Relaxed structures: amorphous SiO2/HfO2 with an oxide layer of 50% Po and 50% Y

Each slab has the added oxide between SiO2 below and HfO2 above. Learned potentials melted, quenched and relaxed it. DFT then relaxed only its middle, for up to 12 steps.

A slab (Hf24O110Po4Si24Y4), relaxed in r2SCAN:
166
Lattice="10.5 0 0 0 10.5 0 0 0 29" pbc="T T F"
O 7.251 0.693 5.077
O 0.292 7.362 5.107
O 4.544 0.043 5.16
O 1.915 9.595 5.232
O 9.718 9.804 5.192
O 3.735 7.748 5.302
O 0.119 4.393 5.525
O 5.562 2.706 5.55
Si 5.759 1.071 5.714
Si 0.486 8.895 5.677
Si 3.477 9.357 5.683
Si 8.717 0.44 5.808
O 9.642 1.796 5.807
O 4.323 5.068 5.807
Si 0.344 5.976 6.004
Si 3.5 6.407 6.264
Si 5.507 4.121 6.422
Si 10.071 3.192 6.519
O 1.92 6.02 6.481
O 6.832 5.11 6.554
O 9.479 6.137 6.934
O 5.866 0.78 7.31
O 8.721 3.647 7.284
O 0.529 8.757 7.311
O 3.595 9.379 7.311
O 8.28 10.356 7.28
Si 8.234 5.179 7.421
O 0.654 3.058 7.735
O 4.152 6.838 7.691
O 6.113 8.684 7.696
O 5.189 3.599 7.93
Si 6.819 10.139 7.963
Si 4.563 8.34 8.115
O 0.574 0.648 8.307
Si 0.458 9.596 8.683
O 2.92 4.535 8.854
O 7.943 5.557 8.939
Si 0.537 2.044 9.085
Si 4.408 3.986 9.314
Po 1.251 5.487 9.37
O 9.656 9.03 9.449
O 6.973 10.322 9.523
O 4.53 8.55 9.701
O 1.715 9.387 9.665
O 9.608 2.131 9.844
O 1.718 2.242 10.126
O 4.252 2.646 10.196
O 5.109 5.164 10.156
O 2.201 7.011 10.185
Si 8.216 5.568 10.542
O 9.383 6.733 10.691
Si 9.482 8.359 10.925
O 8.317 4.02 11.014
O 0.587 4.683 11.04
Si 1.836 8.425 10.969
Si 7.144 10.305 11.11
Si 2.965 2.461 11.208
Si 8.799 2.47 11.226
Si 4.618 8.625 11.319
O 7.066 6.259 11.377
O 7.611 1.332 11.466
Si 5.549 5.745 11.621
O 8.259 9.191 11.572
O 0.393 8.541 11.72
O 5.716 9.775 11.736
O 3.096 8.932 11.843
O 2.799 3.944 11.88
O 4.85 7.171 11.958
O 3.104 1.271 12.233
O 9.733 2.346 12.51
Si 1.558 4.836 12.451
O 1.755 6.379 12.703
O 5.459 4.665 12.769
O 0.809 4.079 13.654
Si 10.07 3.047 13.967
O 1.715 10.131 14.161
Po 3.452 0.811 14.355
O 3.503 2.834 14.53
O 8.83 3.901 14.491
Y 1.97 7.615 14.51
Hf 4.988 4.335 14.67
O 7.355 8.765 14.684
O 3.301 5.455 14.768
O 0.05 1.921 14.983
Po 7.42 0.181 15.061
O 6.411 5.754 15.422
O 6.108 2.91 15.483
O 3.739 8.349 15.512
O 9.704 6.508 15.659
Hf 0.587 0.12 15.847
Hf 8.283 5.178 15.952
Y 5.852 7.818 16.126
O 5.691 10.358 16.078
O 2.453 1.04 16.207
O 0.809 8.654 16.215
O 9.016 0.098 16.299
Po 2.263 4.505 16.35
O 1.898 6.511 16.531
O 4.214 4.341 17.077
O 8.055 3.708 17.396
Hf 2.923 8.133 17.427
Hf 6.024 2.961 17.489
Hf 10.28 7.085 17.527
O 0.402 5.165 17.798
O 8.333 6.217 17.805
O 0.661 0.417 17.908
O 7.087 1.304 17.88
O 4.461 7.072 17.864
O 6.706 8.682 17.994
O 3.681 9.857 18.043
Hf 2.652 1.265 18.312
Y 9.182 1.614 18.326
O 4.587 1.77 18.29
Hf 5.635 10.42 18.273
O 1.904 3.106 18.484
O 1.363 8.039 18.724
O 9.349 8.471 19.065
O 6.195 4.039 19.167
Hf 8.109 4.81 19.319
Y 4.566 5.49 19.347
O 9.544 3.331 19.54
Hf 0.826 4.448 19.631
Hf 0.582 9.659 19.675
Hf 7.485 8.391 19.847
O 2.253 0.418 20.032
O 2.515 5.551 20.03
O 6.525 6.494 20.003
O 9.617 0.448 20.087
O 9.736 5.823 20.104
O 6.314 10.124 20.059
O 0.904 4.42 21.72
O 4.403 4.418 21.718
O 7.901 4.421 21.721
O 0.905 9.671 21.718
O 4.402 9.668 21.719
O 7.901 9.671 21.716
O 0.904 1.697 21.913
O 4.402 1.694 21.914
O 7.902 1.697 21.913
O 0.902 6.946 21.912
O 4.402 6.943 21.913
O 7.902 6.945 21.913
Hf 2.652 0.58 22.204
Hf 6.152 0.58 22.204
Hf 9.652 0.583 22.2
Hf 2.651 5.83 22.202
Hf 6.151 5.83 22.204
Hf 9.651 5.831 22.204
Hf 0.904 3.166 23.304
Hf 4.403 3.165 23.302
Hf 7.903 3.165 23.304
Hf 0.903 8.416 23.3
Hf 4.403 8.414 23.302
Hf 7.903 8.416 23.3
O 2.652 2.016 23.731
O 6.153 2.016 23.73
O 9.652 2.018 23.728
O 2.653 4.457 23.675
O 6.15 4.457 23.676
O 9.652 4.459 23.677
O 2.651 7.265 23.727
O 6.152 7.266 23.729
O 9.652 7.269 23.728
O 2.652 9.707 23.676
O 6.153 9.707 23.675
O 9.652 9.709 23.67

A slab (Hf24O110Po4Si24Y4), relaxed in r2SCAN:
166
Lattice="10.5 0 0 0 10.5 0 0 0 29" pbc="T T F"
O 6.674 5.241 5.018
O 9.338 4.465 5.159
O 8.583 6.984 5.248
O 5.724 2.921 5.262
O 5.652 0.36 5.392
O 0.932 2.723 5.535
O 3.814 4.537 5.473
O 0.122 8.522 5.49
O 7.84 9.416 5.486
Si 8.158 5.497 5.648
O 5.369 8.294 5.638
O 1.144 0.239 5.733
Si 5.435 4.437 5.717
O 3.397 1.702 5.825
O 3.029 6.829 5.854
Si 9.041 8.372 5.904
Si 5.002 1.686 6.008
Si 0.051 3.935 6.112
Si 6.322 9.556 6.052
Si 1.845 1.586 6.235
O 1.177 5.092 6.335
Si 1.333 9.261 6.336
Si 2.759 5.348 6.436
O 2.973 9.179 6.379
Si 4.019 7.942 6.47
O 5.596 4.886 7.279
O 8.157 5.403 7.275
O 9.838 3.473 7.507
O 8.956 8.503 7.526
O 5.412 1.902 7.553
O 6.14 9.698 7.67
O 1.737 1.59 7.855
O 4.577 7.365 7.907
O 0.969 8.95 7.893
O 3.217 5.222 8.019
Si 8.679 4.283 8.326
Si 4.744 5.787 8.332
Si 9.995 9.21 8.538
O 9.903 0.354 8.588
O 7.448 3.324 8.784
Si 6.177 2.355 8.896
Si 0.702 1.243 9.059
O 4.096 0.11 9.201
Si 5.665 10.125 9.164
O 6.554 0.933 9.609
O 9.244 5.109 9.558
O 5.031 3.158 9.687
O 5.324 5.798 9.832
O 0.138 2.489 9.917
O 9.857 8.521 9.973
O 1.658 0.467 10.148
O 5.721 8.991 10.341
O 2.457 3.543 10.402
Si 3.216 0.369 10.543
Si 3.956 3.211 10.864
Si 1.033 3.17 11.104
Si 9.327 5.027 11.166
O 3.858 1.65 11.402
O 0.341 4.564 11.534
Si 5.152 5.861 11.467
Si 9.627 8.098 11.514
O 3.382 9.605 11.524
O 9.195 6.558 11.713
O 4.226 7.205 11.736
Si 4.769 8.756 11.67
O 8.266 4.056 11.836
O 4.463 4.402 11.861
O 8.468 9.068 12.133
O 1.161 2.253 12.415
O 6.394 6.112 12.427
O 0.448 8.404 12.417
O 5.48 9.336 13.003
Po 10.487 10.38 13.411
Y 7.492 4.729 13.667
O 2.072 5.171 13.758
Po 2.106 7.115 13.951
Po 7.505 8.614 14.025
Po 5.446 1.133 14.104
Y 0.873 3.377 14.275
O 6.095 3.072 14.424
O 9.561 4.582 14.394
O 7.232 0.326 14.519
O 1.515 9.908 14.628
O 9.336 9.287 14.711
O 10.256 1.391 14.947
O 8.079 6.629 15.036
O 3.668 7.126 15.311
O 0.779 7.128 15.464
O 2.121 2.044 15.886
Hf 9.885 5.769 15.94
O 5.251 1.053 16.098
Hf 0.974 0.505 16.324
O 0.784 4.399 16.323
O 6.957 8.779 16.254
O 5.69 5.81 16.396
Si 4.103 6.208 16.547
Y 5.552 3.437 16.616
O 3.457 4.761 16.791
Hf 7.239 0.231 16.932
Hf 7.317 6.938 17.013
O 8.254 4.99 17.143
O 7.462 2.307 17.244
O 2.468 9.779 17.338
Hf 1.88 3.291 17.509
O 9.281 7.324 17.54
O 9.187 0.135 17.613
O 3.979 2.64 17.895
O 3.947 7.185 17.901
O 1.015 1.433 18.253
O 6.06 10.408 18.413
Y 4.059 0.551 18.594
Hf 8.166 3.551 18.586
O 10.307 3.808 18.583
Hf 2.19 8.286 18.561
O 6.19 4.031 18.85
O 6.8 7.246 18.941
O 0.994 6.655 19.177
O 2.309 4.173 19.289
O 0.62 9.208 19.314
Hf 9.927 0.464 19.417
Hf 9.623 7.642 19.464
Hf 4.343 3.819 19.625
Hf 5.044 7.442 19.695
O 3.605 8.974 19.861
O 8.829 2.117 20.006
Hf 0.552 4.818 19.981
O 9.126 5.735 20.135
O 8.776 9.338 20.144
O 3.771 2.054 20.249
O 4.075 5.805 20.172
O 4.96 0.478 21.775
O 10.212 0.486 21.779
O 4.955 3.981 21.77
O 10.206 3.995 21.776
O 4.962 7.476 21.778
O 10.214 7.5 21.787
O 2.431 0.484 21.972
O 7.681 0.485 21.975
O 2.425 3.984 21.963
O 7.678 3.99 21.97
O 2.432 7.487 21.975
O 7.684 7.489 21.982
Hf 3.542 2.235 22.252
Hf 8.791 2.239 22.256
Hf 3.545 5.733 22.253
Hf 8.796 5.739 22.266
Hf 3.547 9.235 22.258
Hf 8.8 9.239 22.27
Hf 0.958 0.488 23.364
Hf 6.207 0.482 23.363
Hf 0.957 3.988 23.36
Hf 6.203 3.983 23.358
Hf 0.963 7.489 23.37
Hf 6.208 7.482 23.366
O 4.906 2.234 23.729
O 10.157 2.247 23.73
O 4.91 5.727 23.732
O 10.165 5.743 23.74
O 4.912 9.231 23.736
O 2.101 2.238 23.782
O 7.348 2.236 23.781
O 2.107 5.733 23.781
O 7.353 5.732 23.791
O 2.107 9.239 23.787
O 7.353 9.236 23.793
O 10.163 9.247 23.751

A slab (Hf24O110Po4Si24Y4), relaxed in r2SCAN:
166
Lattice="10.5 0 0 0 10.5 0 0 0 29" pbc="T T F"
O 9.456 5.36 5.039
O 4.896 7.964 5.035
O 6.75 5.894 5.061
O 4.37 0.25 5.336
O 0.571 7.324 5.335
O 1.628 4.806 5.422
O 2.514 9.02 5.437
O 4.18 5.397 5.493
Si 5.356 6.507 5.654
O 6.089 2.103 5.802
O 3.513 2.834 5.78
Si 0.357 5.767 5.774
Si 4.083 9.208 5.759
O 0.042 10.028 5.79
Si 8.049 5.33 5.866
Si 1.043 8.726 5.996
Si 3.06 4.377 6.094
Si 4.574 1.642 6.153
O 7.927 3.803 6.374
O 8.487 1.21 6.571
Si 7.349 2.369 6.783
Si 9.803 0.37 6.993
O 8.207 6.273 7.186
O 5.62 6.753 7.237
O 4.476 9.098 7.34
O 0.142 5.611 7.395
O 1.114 8.47 7.588
O 0.369 1.413 7.698
O 2.906 4.525 7.717
O 4.504 1.344 7.758
O 9.441 9.755 8.122
Si 4.758 7.742 8.174
O 6.78 2.412 8.319
Si 9.351 6.058 8.3
O 3.315 7.041 8.341
Si 0.017 8.71 8.746
Si 3.015 5.576 8.939
Si 5.484 1.705 8.99
O 9.563 7.44 9.059
Si 0.703 1.588 9.309
O 9.436 4.971 9.52
O 0.82 3.157 9.609
O 5.395 8.204 9.589
O 5.857 0.322 9.704
O 2.111 0.893 9.737
O 1.601 5.645 9.71
O 4.242 5.236 9.927
O 4.907 2.741 10.067
Si 0.433 4.618 10.121
O 0.587 9.073 10.172
O 10.079 0.956 10.341
Si 5.32 9.551 10.541
Si 5.061 4.17 10.841
O 3.787 9.826 11.042
Si 2.583 0.396 11.231
O 6.561 4.605 11.167
Si 10.402 10.1 11.259
O 0.373 4.727 11.72
O 6.333 9.331 11.762
O 3.101 1.679 12.04
O 9.111 9.509 11.992
O 1.276 10.414 12.091
Po 8.17 3.416 12.227
O 4.236 4.038 12.249
Po 7.7 7.867 12.236
O 6.969 2.079 13.006
Si 3.425 2.88 13.02
Si 0.537 4.125 13.23
O 9.988 2.932 13.293
O 2.058 3.586 13.613
O 6.298 7.497 13.648
O 9.083 7.381 13.729
O 7.765 4.411 13.947
O 4.354 2.356 14.234
O 0.391 5.456 14.162
O 1.136 7.937 14.525
Si 10.356 6.948 14.623
Hf 6.204 3.108 14.708
O 3.244 9.535 15.195
Hf 5.277 8.024 15.293
O 5.949 9.846 15.339
O 5.873 4.712 15.659
Si 2.213 8.375 15.678
O 3.381 7.194 15.923
Y 4.323 0.747 15.975
O 0.217 3.536 16.01
O 9.648 0.965 16.106
O 9.806 6.814 16.142
O 6.445 1.858 16.224
Po 2.07 4.25 16.21
Y 7.831 5.481 16.18
O 6.692 7.368 16.441
Y 7.851 10.367 16.375
O 2.984 2.483 16.469
O 1.439 8.606 17.089
Po 10.042 2.24 17.598
O 8.099 3.691 17.737
O 5.026 8.901 18.047
O 8.309 8.901 18.021
O 1.714 3.845 18.141
O 4.719 1.03 18.179
O 1.251 6.294 18.222
Hf 10.114 7.484 18.224
O 8.088 1.001 18.263
O 1.446 1.155 18.277
O 4.812 3.556 18.331
O 5.001 6.278 18.341
O 8.345 6.304 18.256
Y 3.175 7.535 18.36
Hf 6.526 2.444 18.496
Hf 6.585 7.618 18.587
Hf 3.143 2.417 18.723
O 10.332 9.079 19.472
O 2.991 9.205 19.733
Hf 4.857 10.185 19.75
O 10.116 3.899 19.765
Hf 8.426 4.933 19.796
Hf 1.32 5.033 19.841
Hf 4.862 4.979 19.841
Hf 8.428 10.205 19.784
Hf 1.327 10.39 19.84
O 6.702 3.838 19.969
O 6.645 9.105 20.025
O 6.482 1.157 20.186
O 3.065 3.826 20.176
O 3.096 6.34 20.247
O 10.067 6.452 20.181
O 10.03 0.975 20.284
O 3.148 1.126 20.297
O 6.643 6.378 20.277
O 1.339 5.222 21.913
O 4.846 5.222 21.915
O 8.34 5.219 21.916
O 1.339 10.471 21.913
O 4.849 10.471 21.914
O 8.34 10.47 21.917
O 1.339 2.495 22.105
O 4.842 2.496 22.107
O 8.339 2.494 22.113
O 1.341 7.746 22.105
O 4.844 7.746 22.108
O 8.342 7.745 22.111
Hf 3.091 1.382 22.396
Hf 6.59 1.379 22.402
Hf 10.089 1.38 22.399
Hf 3.092 6.632 22.397
Hf 6.592 6.629 22.401
Hf 10.09 6.631 22.398
Hf 1.34 3.966 23.495
Hf 4.841 3.966 23.497
Hf 8.34 3.965 23.5
Hf 1.343 9.216 23.495
Hf 4.845 9.216 23.497
Hf 8.343 9.215 23.5
O 3.092 0.008 23.865
O 6.591 0.006 23.875
O 10.091 0.008 23.872
O 3.089 2.818 23.921
O 6.588 2.815 23.927
O 10.091 2.817 23.924
O 3.09 5.258 23.866
O 6.59 5.256 23.874
O 10.089 5.258 23.871
O 3.092 8.068 23.922
O 6.593 8.065 23.926
O 10.094 8.067 23.923

A slab (Hf24O110Po4Si24Y4), relaxed in r2SCAN:
166
Lattice="10.5 0 0 0 10.5 0 0 0 29" pbc="T T F"
O 3.771 7.743 5.04
O 9.585 5.311 5.143
O 9.933 0.17 5.318
O 9.465 2.635 5.266
O 1.26 6.575 5.317
O 5.697 9.625 5.32
O 1.648 9.165 5.417
O 7.476 1.032 5.681
Si 2.315 7.725 5.736
O 9.752 8.157 5.696
O 6.062 6.858 5.811
Si 5.131 8.196 5.827
Si 10.224 6.617 5.881
Si 9.016 1.282 6.034
O 4.958 1.707 6.017
Si 0.182 9.459 6.033
Si 6.038 0.501 6.143
Si 9.757 3.975 6.071
O 5.662 4.224 6.385
O 0.708 3.971 6.788
Si 4.71 3.021 6.955
O 3.136 3.356 6.983
Si 5.891 5.716 6.985
O 8.655 4.036 7.26
O 2.402 7.455 7.346
O 4.741 8.423 7.397
O 9.818 6.382 7.453
O 0.458 9.829 7.609
O 6.136 0.165 7.703
O 9.345 1.273 7.655
Si 1.774 3.389 7.853
O 4.539 5.926 7.876
O 7.151 5.95 7.974
Si 8.667 5.42 8.094
Si 3.788 7.325 8.153
O 1.317 1.88 8.284
Si 0.189 0.711 8.443
O 5.104 2.772 8.499
O 1.718 4.273 9.221
Si 6.027 10.224 9.233
O 7.053 9.006 9.513
O 7.609 3.241 9.595
O 4.497 9.948 9.643
O 9.008 5.369 9.657
O 3.333 7.453 9.666
Si 6.13 2.578 9.789
Po 0.836 7.156 9.753
O 9.511 8.045 9.767
O 10.364 0.532 10.011
O 6.456 1.028 10.078
Si 8.62 4.053 10.59
Si 8.175 8.481 10.575
O 10.132 3.478 10.742
Si 1.138 4.13 10.805
Hf 3.47 9.074 11.03
O 5.508 3.197 11.147
O 1.477 8.485 11.094
O 0.917 5.733 11.224
Si 9.729 0.456 11.525
O 8.588 9.789 11.511
O 7.624 7.491 11.67
O 2.106 3.374 11.783
O 7.749 4.402 11.902
O 5.334 5.613 11.905
O 2.975 0.092 12.246
O 4.726 8.174 12.159
O 9.102 1.727 12.271
Si 6.144 4.247 12.262
O 0.347 10.405 12.565
Si 4.877 6.755 12.946
Si 1.774 0.076 13.336
Po 3.455 2.674 13.475
Y 7.362 8.654 13.484
O 7.035 0.649 13.593
O 3.395 6.391 13.555
Po 0.527 7.689 13.601
O 5.75 3.784 13.751
O 1.841 1.482 14.134
O 5.96 7.031 14.076
O 1.79 9.195 14.241
Po 8.79 1.555 14.381
O 9.342 8.332 14.362
O 8.49 3.405 14.63
O 4.542 1.299 14.744
O 2.781 4.081 14.762
Si 5.987 0.589 14.904
Si 2.731 5.712 14.906
O 1.175 6.296 14.925
O 5.926 9.486 15.042
O 6.975 1.332 15.965
Y 6.815 4.038 16.028
O 3.545 6.222 16.2
Y 5.361 7.684 16.253
O 6.809 6.113 16.409
O 5.543 4.257 17.804
O 5.317 9.488 17.754
O 8.514 4.489 17.891
O 1.502 4.603 18.005
O 1.394 9.774 18.002
O 8.637 9.793 18.007
O 5.198 1.653 18.089
O 1.413 1.842 18.061
O 8.623 1.781 18.081
O 1.487 7.062 18.123
Y 3.273 0.53 18.204
O 8.639 7.011 18.234
Hf 6.908 0.509 18.341
O 5.048 6.89 18.282
Hf 3.147 5.852 18.352
Hf 10.322 0.495 18.522
Hf 6.92 5.787 18.518
Hf 10.313 5.779 18.495
Hf 5.152 3.106 19.526
Hf 1.606 3.165 19.544
Hf 8.577 3.163 19.59
O 3.446 4.309 19.584
Hf 1.566 8.474 19.606
Hf 5.099 8.462 19.633
Hf 8.587 8.474 19.633
O 3.377 9.523 19.732
O 6.819 9.631 19.832
O 6.878 4.328 19.945
O 10.288 4.333 19.85
O 6.888 1.783 20.01
O 3.313 1.857 20.013
O 3.238 7.029 20.042
O 10.31 9.605 19.983
O 10.325 1.818 20.085
O 6.847 7.126 20.091
O 10.359 7.058 20.088
O 1.58 2.975 21.731
O 5.086 2.974 21.725
O 8.584 2.976 21.728
O 1.585 8.226 21.741
O 5.087 8.227 21.741
O 8.589 8.229 21.742
O 1.585 0.448 21.928
O 5.085 0.447 21.927
O 8.585 0.448 21.935
O 1.587 5.7 21.929
O 5.086 5.701 21.924
O 8.585 5.703 21.929
Hf 3.335 1.565 22.211
Hf 6.835 1.563 22.213
Hf 10.334 1.566 22.217
Hf 3.337 6.817 22.222
Hf 6.836 6.818 22.221
Hf 10.336 6.819 22.223
Hf 1.585 4.229 23.315
Hf 5.085 4.228 23.309
Hf 8.583 4.227 23.313
Hf 1.585 9.482 23.324
Hf 5.084 9.482 23.324
Hf 8.585 9.48 23.328
O 3.335 0.132 23.745
O 6.832 0.129 23.749
O 10.336 0.131 23.749
O 3.336 2.936 23.68
O 6.834 2.934 23.682
O 10.331 2.936 23.688
O 3.337 5.376 23.742
O 6.833 5.375 23.742
O 10.335 5.376 23.743
O 3.335 8.188 23.695
O 6.837 8.186 23.697
O 10.338 8.188 23.698

A slab (Hf24O110Po4Si24Y4), relaxed in r2SCAN:
166
Lattice="10.5 0 0 0 10.5 0 0 0 30" pbc="T T F"
O 0.125 0.099 5.48
O 0.422 7.996 5.537
O 2.744 9.601 5.686
O 8.546 9.056 5.783
O 8.246 1.367 5.904
Si 1.164 9.407 5.945
O 8.871 6.288 6.047
O 7.656 3.997 6.088
Si 9.131 0.048 6.186
Si 9.46 7.758 6.267
O 4.395 0.877 6.636
O 6.388 6.367 6.623
O 4.925 8.612 6.701
Si 7.702 5.45 6.823
Si 7.792 2.586 6.894
Si 3.871 9.848 6.871
O 3.899 6.18 7.344
O 3.931 3.467 7.448
Si 5.206 7.167 7.384
O 6.352 2.299 7.547
O 1.158 9.436 7.557
Si 4.771 2.083 7.679
O 9.299 10.493 7.816
O 9.624 7.905 7.903
O 8.867 2.793 8.105
Si 3.706 4.853 8.279
O 7.91 5.144 8.428
Si 10.282 9.322 8.363
O 3.472 9.816 8.459
O 5.641 7.363 8.949
O 2.251 5.004 8.978
O 4.45 1.598 9.193
Si 8.786 3.986 9.216
O 10.31 4.398 9.514
O 4.78 4.968 9.521
Si 3.551 0.342 9.687
O 0.119 9.529 9.931
O 2.058 0.871 10.051
Si 1.063 5.239 10.072
Si 5.263 6.371 10.165
O 0.447 6.735 10.358
O 8.198 3.361 10.6
Si 0.685 0.333 10.736
O 9.983 1.392 10.737
O 4.255 10.012 10.886
O 4.102 7.215 10.954
O 6.531 6.214 11.153
O 1.713 4.685 11.454
Si 8.902 2.243 11.599
O 8.546 7.901 11.569
Si 10.017 7.079 11.693
Si 4.362 8.631 11.725
Si 7.11 7.38 12.135
O 7.711 1.379 12.302
O 5.903 8.502 12.318
O 1.132 10.451 12.254
O 9.625 5.718 12.377
O 0.487 7.996 12.614
O 9.668 2.944 12.818
O 4.053 4.372 12.799
O 3.151 8.716 12.801
Si 2.393 4.621 12.896
Si 1.574 9.086 13.02
O 7.264 6.646 13.596
Y 8.431 4.601 13.689
Si 7.153 1.64 13.846
O 6.454 3.182 13.846
O 2.05 3.284 13.764
O 2.153 5.958 13.809
O 5.938 0.66 14.188
Po 4.286 3.046 14.336
O 1.439 9.301 14.607
Y 0.186 2.333 14.781
O 8.381 1.644 14.907
O 9.854 4.341 15.215
Si 7.067 6.82 15.265
O 5.537 7.23 15.511
O 2.01 1.256 15.563
Po 3.165 6.429 15.55
Y 5.831 9.503 15.578
O 4.005 4.521 15.717
O 7.972 8.076 15.696
O 7.583 5.421 15.842
O 3.752 9.667 15.826
Si 2.253 10.196 15.806
O 9.561 10.191 16.024
Po 10.151 8.361 16.356
O 1.645 6.362 16.815
O 10.071 2.523 16.954
Hf 8.88 4.19 17.025
O 1.397 9.51 17.03
Hf 8.526 1.039 17.161
O 7.422 2.783 17.197
O 6.889 10.281 17.184
O 10.258 4.784 18.45
O 10.241 8.066 18.417
O 10.149 0.674 18.652
Y 1.091 2.748 18.746
O 2.38 4.597 18.85
O 5.066 8.245 18.759
O 2.372 0.941 18.862
O 5.195 1.166 18.876
O 5.161 4.489 18.85
O 7.788 4.595 18.863
Hf 1.237 6.257 19.04
O 2.285 8.037 19.029
O 7.647 8.217 18.957
O 7.722 1.117 19.098
Po 6.281 6.404 19.073
Hf 1.187 9.812 19.143
Hf 6.366 2.849 19.225
Hf 6.34 9.896 19.213
Hf 3.755 1.129 20.394
O 10.119 2.815 20.358
Hf 3.705 4.499 20.399
Hf 9.079 4.58 20.413
Hf 9.002 8.078 20.408
Hf 3.741 8.15 20.421
Hf 9.133 0.995 20.488
O 10.191 6.37 20.456
O 4.89 6.376 20.588
O 10.233 9.689 20.645
O 4.921 2.835 20.719
O 4.893 9.869 20.68
O 2.399 2.817 20.817
O 2.38 6.261 20.833
O 7.62 6.326 20.818
O 7.626 2.933 20.878
O 2.384 9.837 20.864
O 7.658 9.847 20.892
O 3.524 1.079 22.521
O 8.776 1.08 22.532
O 3.524 4.586 22.526
O 8.775 4.582 22.533
O 3.523 8.079 22.523
O 8.776 8.077 22.532
O 0.997 1.079 22.718
O 6.248 1.08 22.722
O 0.994 4.582 22.713
O 6.249 4.581 22.723
O 0.994 8.076 22.719
O 6.248 8.08 22.725
Hf 2.113 2.832 23
Hf 7.366 2.83 23.013
Hf 2.114 6.33 23.005
Hf 7.366 6.332 23.016
Hf 2.112 9.828 23.002
Hf 7.364 9.83 23.015
Hf 4.774 1.079 24.107
Hf 10.031 1.078 24.113
Hf 4.778 4.58 24.11
Hf 10.032 4.579 24.114
Hf 4.774 8.079 24.111
Hf 10.029 8.077 24.117
O 0.679 2.832 24.53
O 3.481 2.831 24.475
O 5.922 2.83 24.534
O 8.736 2.83 24.487
O 0.678 6.325 24.537
O 3.48 6.339 24.484
O 5.922 6.328 24.538
O 8.733 6.336 24.493
O 0.679 9.827 24.536
O 3.481 9.831 24.476
O 5.923 9.83 24.538
O 8.737 9.831 24.486
